Relaxed structures: I4/mmm MoSi2(001) on I-43d Bi4Si3O12(100)

10 cells of MoSi2(001) on 1 of Bi4Si3O12(100), with [3-10] along [001]; the film is strained by +1.2% and +1.2% in the plane and −0.1% along its normal. The learned potential PET-MAD placed the film on the substrate, for up to three pairs of terminations. DFT then relaxed up to 6 Å on each side of the interface, with the rest of the substrate held and the rest of the film rigid, and the same atoms of each slab alone.

The interface (32 Bi, 30 Mo, 96 O and 84 Si atoms), relaxed in r2SCAN+rVV10:
242
Lattice="10.2388 0 0 0 10.2388 0 0 0 48" pbc="T T F"
O 5.059 0.026 7.49
O 3.492 2.33 7.45
Si 4.612 1.431 8.151
O 4.052 5.006 8.598
O 1.182 4.825 8.715
Bi 3.845 8.925 8.718
O 5.817 2.278 8.906
Bi 1.823 2.095 8.964
O 9.797 1.547 9.35
Si 2.65 5.071 9.395
O 5.632 8.186 9.358
O 3.74 0.775 9.459
O 8.189 3.725 9.711
Bi 5.773 4.239 9.706
O 7.503 6.41 10.036
Bi 9.572 5.408 10.088
O 2.712 3.661 10.349
O 2.654 6.431 10.265
Si 9.009 2.445 10.386
Si 6.514 7.585 10.563
O 3.141 9.016 10.974
O 1.729 1.225 11.147
O 7.296 8.872 11.253
Bi 5.981 0.85 11.397
O 8.119 1.488 11.379
O 10.002 3.43 11.368
Bi 9.396 9.433 11.457
O 5.53 6.952 11.73
O 5.628 3.016 11.834
Si 2.539 0.011 11.857
O 9.674 7.285 11.892
Bi 3.343 6.974 12.192
Bi 1.866 3.362 12.363
O 1.183 5.471 12.495
O 3.84 4.78 12.624
O 3.794 0.629 12.726
O 1.363 9.545 12.78
Si 5.085 3.884 13.127
Si 0.015 6.396 13.13
O 6.462 0.614 13.509
O 8.897 9.624 13.509
O 6.337 4.734 13.737
O 9.021 5.505 13.737
Bi 8.508 3.389 13.952
Bi 6.85 6.85 13.952
O 4.505 2.945 14.341
O 0.614 7.294 14.341
Si 7.679 0 14.403
O 0.386 3.174 14.465
O 4.734 7.065 14.465
Bi 4.29 0.829 14.853
Bi 0.829 9.409 14.853
O 2.174 1.342 15.068
O 2.945 8.897 15.068
O 8.293 1.218 15.297
O 7.065 9.021 15.297
Si 1.28 2.56 15.683
Si 3.84 7.679 15.683
O 8.293 3.902 16.068
O 7.065 6.337 16.068
O 2.174 3.777 16.297
O 2.945 6.462 16.297
Bi 4.29 4.29 16.512
Bi 0.829 5.949 16.512
O 0.386 1.945 16.9
O 4.734 8.293 16.9
O 4.505 2.174 17.025
Si 7.679 5.119 16.963
O 0.614 8.065 17.025
Bi 8.508 1.73 17.413
Bi 6.85 8.508 17.413
O 6.337 0.386 17.628
O 9.021 9.853 17.628
O 6.462 4.505 17.857
O 8.897 5.734 17.857
Si 5.119 1.28 18.242
Si 0 8.959 18.242
O 3.777 4.505 18.628
O 1.342 5.734 18.628
O 3.902 0.386 18.857
O 1.218 9.853 18.857
Bi 1.73 1.73 19.072
Bi 3.389 8.508 19.072
O 5.734 2.174 19.46
Si 2.56 5.119 19.522
O 9.624 8.065 19.46
O 9.853 1.945 19.585
O 5.505 8.293 19.585
Bi 5.949 4.29 19.973
Bi 9.409 5.949 19.973
O 8.065 3.777 20.188
O 7.294 6.462 20.188
O 1.945 3.902 20.417
O 3.174 6.337 20.417
Si 8.959 2.56 20.802
Si 6.399 7.679 20.802
O 1.945 1.218 21.188
O 3.174 9.021 21.188
O 8.065 1.342 21.416
O 7.294 8.897 21.416
Bi 5.949 0.829 21.632
Bi 9.409 9.409 21.632
O 9.853 3.174 22.02
O 5.505 7.065 22.02
Si 2.56 0 22.082
O 5.734 2.945 22.144
O 9.624 7.294 22.144
Bi 1.73 3.389 22.532
Bi 3.389 6.85 22.532
O 3.902 4.734 22.748
O 1.218 5.505 22.748
O 1.331 9.614 22.933
O 3.787 0.604 22.971
Si 5.139 3.861 23.374
Si 0.007 6.405 23.355
O 6.378 0.502 23.725
O 8.903 9.699 23.746
O 6.357 4.828 23.905
O 9.051 5.614 24.115
Bi 6.819 6.899 24.056
O 0.799 7.276 24.491
Si 7.671 0.07 24.644
O 4.631 2.953 24.594
Bi 8.459 3.421 24.56
O 4.79 7.204 24.646
O 0.363 3.37 24.899
Bi 4.301 0.925 25.011
O 2.189 1.495 25.073
Bi 0.863 9.512 25.062
O 2.972 8.979 25.273
O 8.118 1.322 25.547
O 7.128 9.033 25.533
Si 3.85 7.741 25.874
Si 1.242 2.489 25.977
Bi 1.019 5.883 26.346
O 2.967 6.474 26.355
O 8.273 4.105 26.655
O 0.317 7.991 26.844
O 0.399 1.41 26.855
O 1.975 3.574 26.931
O 7.286 6.56 26.853
O 4.721 8.347 27.092
Bi 6.725 8.511 27.578
Si 7.793 5.249 27.687
Bi 9.08 1.939 28.293
Si 0.454 8.283 28.394
Bi 3.223 2.172 28.5
O 6.598 4.747 28.706
O 9.101 5.614 28.669
O 1.237 9.638 28.828
O 1.412 7.021 28.903
O 9.134 8.459 28.936
Si 6.358 4.776 30.346
Si 9.356 5.588 30.335
Si 5.401 7.706 30.345
Si 0.278 2.722 30.416
Si 3.277 3.859 30.433
Si 2.158 6.765 30.403
Si 4.388 0.513 30.464
Si 7.368 1.575 30.516
Si 8.552 8.756 30.494
Si 1.321 9.898 30.469
Mo 9.472 0.603 31.642
Mo 2.296 1.64 31.628
Mo 5.312 2.673 31.636
Mo 1.22 4.729 31.64
Mo 4.333 5.762 31.631
Mo 6.421 9.773 31.636
Mo 8.372 3.638 31.654
Mo 7.441 6.742 31.689
Mo 3.31 8.761 31.657
Mo 0.243 7.755 31.761
Si 4.32 0.606 32.921
Si 7.367 1.607 32.946
Si 0.24 2.643 32.917
Si 3.312 3.697 32.916
Si 6.369 4.694 32.929
Si 9.426 5.705 32.944
Si 5.377 7.762 32.901
Si 2.286 6.745 32.955
Si 8.444 8.804 32.978
Si 1.272 9.82 32.961
Si 9.457 0.606 34.24
Si 2.279 1.629 34.234
Si 5.346 2.656 34.228
Si 8.422 3.67 34.236
Si 1.25 4.695 34.241
Si 4.336 5.722 34.239
Si 7.405 6.735 34.247
Si 3.314 8.793 34.237
Si 6.375 9.81 34.236
Si 0.239 7.762 34.261
Mo 4.331 0.6 35.531
Mo 7.402 1.624 35.531
Mo 0.235 2.648 35.531
Mo 3.307 3.672 35.531
Mo 6.379 4.696 35.531
Mo 9.45 5.72 35.531
Mo 2.283 6.744 35.531
Mo 5.355 7.767 35.531
Mo 8.426 8.791 35.531
Mo 1.259 9.815 35.531
Si 9.45 0.6 36.799
Si 2.283 1.624 36.799
Si 5.354 2.648 36.799
Si 8.426 3.672 36.799
Si 1.259 4.696 36.799
Si 4.33 5.72 36.799
Si 7.402 6.744 36.799
Si 0.235 7.767 36.799
Si 3.306 8.791 36.799
Si 6.378 9.815 36.799
Si 4.334 0.6 38.092
Si 7.405 1.624 38.092
Si 0.238 2.648 38.092
Si 3.31 3.672 38.092
Si 6.382 4.696 38.092
Si 9.453 5.72 38.092
Si 2.286 6.743 38.092
Si 5.358 7.767 38.092
Si 8.429 8.791 38.092
Si 1.262 9.815 38.092
Mo 9.453 0.6 39.353
Mo 2.286 1.624 39.353
Mo 5.358 2.648 39.353
Mo 8.429 3.672 39.353
Mo 1.262 4.696 39.353
Mo 4.334 5.72 39.353
Mo 7.405 6.744 39.353
Mo 0.238 7.768 39.353
Mo 3.31 8.791 39.353
Mo 6.381 9.815 39.353
Si 4.336 0.599 40.572
Si 7.407 1.623 40.572
Si 0.24 2.647 40.572
Si 3.312 3.671 40.572
Si 6.383 4.694 40.572
Si 9.455 5.718 40.572
Si 2.288 6.742 40.572
Si 5.36 7.766 40.572
Si 8.431 8.79 40.572
Si 1.264 9.814 40.572

The strained slab of I4/mmm MoSi2(001) alone (30 Mo and 60 Si atoms), relaxed in r2SCAN+rVV10:
90
Lattice="10.2388 0 0 0 10.2388 0 0 0 24" pbc="T T F"
Si 4.179 0.707 6.963
Si 7.25 1.731 6.963
Si 0.083 2.755 6.963
Si 3.155 3.779 6.963
Si 6.227 4.803 6.963
Si 9.298 5.827 6.963
Si 2.131 6.85 6.963
Si 5.203 7.874 6.963
Si 8.274 8.898 6.963
Si 1.107 9.922 6.963
Mo 9.298 0.707 8.135
Mo 2.131 1.731 8.135
Mo 5.203 2.755 8.135
Mo 8.274 3.779 8.135
Mo 1.107 4.803 8.135
Mo 4.179 5.827 8.135
Mo 7.25 6.85 8.135
Mo 0.083 7.874 8.135
Mo 3.155 8.898 8.135
Mo 6.227 9.922 8.135
Si 4.179 0.707 9.423
Si 7.25 1.731 9.423
Si 0.083 2.755 9.423
Si 3.155 3.779 9.423
Si 6.227 4.803 9.423
Si 9.298 5.827 9.423
Si 2.131 6.85 9.423
Si 5.203 7.874 9.423
Si 8.274 8.898 9.423
Si 1.107 9.922 9.423
Si 9.298 0.707 10.71
Si 2.131 1.731 10.71
Si 5.202 2.755 10.71
Si 8.274 3.779 10.71
Si 1.107 4.803 10.71
Si 4.178 5.827 10.71
Si 7.25 6.851 10.71
Si 0.083 7.875 10.71
Si 3.155 8.898 10.71
Si 6.226 9.922 10.71
Mo 4.179 0.707 12.004
Mo 7.25 1.731 12.004
Mo 0.083 2.755 12.004
Mo 3.155 3.779 12.004
Mo 6.226 4.803 12.004
Mo 9.298 5.827 12.004
Mo 2.131 6.851 12.004
Mo 5.202 7.875 12.004
Mo 8.274 8.898 12.004
Mo 1.107 9.922 12.004
Si 9.297 0.707 13.272
Si 2.13 1.731 13.272
Si 5.202 2.755 13.272
Si 8.273 3.779 13.272
Si 1.106 4.803 13.272
Si 4.178 5.827 13.272
Si 7.25 6.851 13.272
Si 0.082 7.874 13.272
Si 3.154 8.898 13.272
Si 6.226 9.922 13.272
Si 4.181 0.707 14.565
Si 7.253 1.731 14.565
Si 0.086 2.755 14.565
Si 3.158 3.779 14.565
Si 6.229 4.803 14.565
Si 9.301 5.827 14.565
Si 2.134 6.851 14.565
Si 5.205 7.874 14.565
Si 8.277 8.898 14.565
Si 1.11 9.922 14.565
Mo 9.301 0.707 15.826
Mo 2.134 1.731 15.826
Mo 5.205 2.755 15.826
Mo 8.277 3.779 15.826
Mo 1.11 4.803 15.826
Mo 4.181 5.827 15.826
Mo 7.253 6.851 15.826
Mo 0.086 7.875 15.826
Mo 3.158 8.898 15.826
Mo 6.229 9.922 15.826
Si 4.184 0.706 17.045
Si 7.255 1.73 17.045
Si 0.088 2.754 17.045
Si 3.16 3.778 17.045
Si 6.231 4.802 17.045
Si 9.303 5.825 17.045
Si 2.136 6.849 17.045
Si 5.207 7.873 17.045
Si 8.279 8.897 17.045
Si 1.112 9.921 17.045
